Relaxed structures: Cmcm ScGe2(010) on P63mc GaN(11-20)

2 cells of ScGe2(010) on 1 of GaN(11-20), with [10-1] along [0001]; the film is strained by +2.2% and −4.3% in the plane and +1.4% along its normal. The learned potential PET-MAD placed the film on the substrate, for up to three pairs of terminations. DFT then relaxed up to 6 Å on each side of the interface, with the rest of the substrate held and the rest of the film rigid, and the same atoms of each slab alone.

The interface (24 Ga, 16 Ge, 24 N and 8 Sc atoms), relaxed in r2SCAN+rVV10:
72
Lattice="5.1828 0 0 0 5.512 0 0 0 46.08" pbc="T T F"
N 3.25 0.934 6.94
N 0.658 4.575 6.941
Ga 5.057 0.725 7.168
Ga 2.465 4.783 7.166
N 0.642 1.835 8.527
Ga 2.592 1.857 8.489
N 3.233 3.675 8.527
Ga 5.181 3.653 8.488
N 3.223 0.927 10.117
Ga 5.177 0.911 10.144
N 0.632 4.583 10.116
Ga 2.586 4.6 10.144
N 0.639 1.837 11.711
Ga 2.591 1.837 11.711
Ga 0 3.675 11.711
N 3.23 3.675 11.711
Ga 0 0.919 13.302
N 3.23 0.919 13.302
N 0.639 4.593 13.302
Ga 2.591 4.593 13.302
N 0.639 1.837 14.894
Ga 2.591 1.837 14.894
Ga 0 3.675 14.894
N 3.23 3.675 14.894
Ga 0 0.919 16.485
N 3.23 0.919 16.485
N 0.639 4.593 16.485
Ga 2.591 4.593 16.485
N 0.639 1.837 18.076
Ga 2.591 1.837 18.076
Ga 0 3.675 18.076
N 3.23 3.675 18.076
N 3.228 0.919 19.666
Ga 5.179 0.916 19.661
N 0.637 4.593 19.666
Ga 2.588 4.596 19.661
N 0.635 1.834 21.241
N 3.226 3.677 21.241
Ga 2.584 1.845 21.252
Ga 5.176 3.667 21.252
N 3.236 0.913 22.843
Ga 5.181 0.912 22.836
N 0.644 4.598 22.843
Ga 2.589 4.599 22.836
N 0.656 1.837 24.365
Ga 2.593 1.85 24.409
Ga 0.002 3.661 24.408
N 3.245 3.673 24.365
Sc 0.447 1.376 26.391
Sc 3.043 4.15 26.389
Ge 3.039 1.354 26.955
Ge 0.457 4.164 26.953
Ge 1.738 0.023 28.748
Ge 4.326 2.77 28.677
Sc 4.329 0.003 29.316
Sc 1.735 2.769 29.322
Ge 3.023 1.377 31.511
Ge 0.432 4.133 31.511
Ge 0.431 1.383 31.552
Ge 3.022 4.139 31.552
Sc 1.725 0.005 33.746
Sc 4.317 2.761 33.746
Ge 4.317 0.006 34.489
Ge 1.725 2.762 34.489
Ge 0.43 1.383 36.162
Ge 3.021 4.139 36.162
Sc 3.022 1.381 36.848
Sc 0.43 4.137 36.848
Ge 1.727 0.009 39.139
Ge 4.317 0.007 39.13
Ge 1.726 2.763 39.13
Ge 4.319 2.765 39.139

The strained slab of Cmcm ScGe2(010) alone (16 Ge and 8 Sc atoms), relaxed in r2SCAN+rVV10:
24
Lattice="5.1828 0 0 0 5.512 0 0 0 25.92" pbc="T T F"
Sc 0.41 1.381 6.655
Sc 3.001 4.137 6.655
Ge 3.001 1.381 6.993
Ge 0.41 4.137 6.993
Ge 1.706 0.004 8.801
Ge 4.297 2.76 8.801
Sc 4.297 0.004 9.482
Sc 1.706 2.76 9.482
Ge 0.409 1.384 11.697
Ge 3.001 1.378 11.656
Ge 0.41 4.134 11.656
Ge 3 4.141 11.697
Sc 1.704 0.007 13.892
Sc 4.295 2.763 13.892
Ge 4.295 0.007 14.634
Ge 1.703 2.763 14.634
Ge 0.408 1.384 16.308
Ge 3 4.14 16.308
Sc 3 1.382 16.993
Sc 0.408 4.138 16.993
Ge 1.706 0.01 19.284
Ge 4.295 0.008 19.276
Ge 1.704 2.764 19.276
Ge 4.297 2.766 19.284

The interface (24 Ga, 16 Ge, 24 N and 8 Sc atoms), relaxed in r2SCAN+rVV10:
72
Lattice="5.1828 0 0 0 5.512 0 0 0 46.08" pbc="T T F"
N 3.25 0.934 6.938
N 0.658 4.575 6.938
Ga 5.057 0.725 7.166
Ga 2.465 4.783 7.164
N 0.642 1.835 8.525
Ga 2.592 1.857 8.486
N 3.233 3.675 8.524
Ga 5.181 3.653 8.486
N 3.223 0.927 10.114
Ga 5.177 0.911 10.142
N 0.632 4.583 10.114
Ga 2.586 4.6 10.142
N 0.639 1.837 11.709
Ga 2.591 1.837 11.709
Ga 0 3.675 11.709
N 3.23 3.675 11.709
Ga 0 0.919 13.3
N 3.23 0.919 13.3
N 0.639 4.593 13.3
Ga 2.591 4.593 13.3
N 0.639 1.837 14.891
Ga 2.591 1.837 14.891
Ga 0 3.675 14.891
N 3.23 3.675 14.891
Ga 0 0.919 16.482
N 3.23 0.919 16.482
N 0.639 4.593 16.482
Ga 2.591 4.593 16.482
N 0.639 1.837 18.073
Ga 2.591 1.837 18.073
Ga 0 3.675 18.073
N 3.23 3.675 18.073
N 3.23 0.919 19.655
Ga 5.181 0.915 19.663
N 0.639 4.592 19.656
Ga 2.59 4.596 19.664
Ga 2.586 1.849 21.233
Ga 5.176 3.663 21.235
N 0.636 1.83 21.258
N 3.227 3.681 21.258
N 3.242 0.923 22.799
N 0.644 4.586 22.805
Ga 5.181 0.892 22.853
Ga 2.583 4.618 22.852
N 0.667 1.813 24.411
Ga 2.629 1.844 24.369
Ga 0.024 3.664 24.379
N 3.243 3.701 24.414
Ge 3.022 4.169 26.343
Ge 0.448 1.409 26.355
Ge 3.09 1.207 26.639
Ge 0.528 4.309 26.635
Sc 1.79 2.725 28.61
Sc 4.371 5.465 28.699
Ge 4.378 2.715 29.491
Ge 1.783 5.475 29.506
Ge 3.088 1.331 31.14
Ge 0.497 4.087 31.14
Sc 0.498 1.331 31.885
Sc 3.089 4.087 31.885
Ge 1.792 2.711 34.12
Ge 4.385 2.704 34.08
Ge 1.793 5.46 34.08
Ge 4.383 5.467 34.12
Sc 3.085 1.327 36.285
Sc 0.494 4.083 36.285
Ge 0.493 1.33 37.042
Ge 3.084 4.086 37.042
Ge 1.786 2.707 38.839
Ge 4.377 5.463 38.839
Sc 4.378 2.707 39.142
Sc 1.787 5.463 39.142

The strained slab of Cmcm ScGe2(010) alone (16 Ge and 8 Sc atoms), relaxed in r2SCAN+rVV10:
24
Lattice="5.1828 0 0 0 5.512 0 0 0 25.92" pbc="T T F"
Ge 0.478 1.297 6.609
Ge 3.076 1.333 6.624
Ge 0.476 4.106 6.627
Ge 3.077 4.071 6.628
Sc 1.76 2.7 8.847
Sc 4.355 5.461 8.865
Ge 4.352 2.704 9.606
Ge 1.763 5.457 9.606
Ge 3.058 1.325 11.283
Ge 0.467 4.08 11.283
Sc 0.468 1.324 12.027
Sc 3.059 4.08 12.027
Ge 4.354 2.697 14.222
Ge 1.763 5.453 14.222
Ge 1.762 2.704 14.263
Ge 4.354 5.46 14.263
Sc 3.055 1.321 16.428
Sc 0.464 4.077 16.428
Ge 0.463 1.323 17.185
Ge 3.054 4.079 17.185
Ge 1.756 2.7 18.981
Ge 4.347 5.456 18.981
Sc 4.348 2.7 19.285
Sc 1.757 5.456 19.285
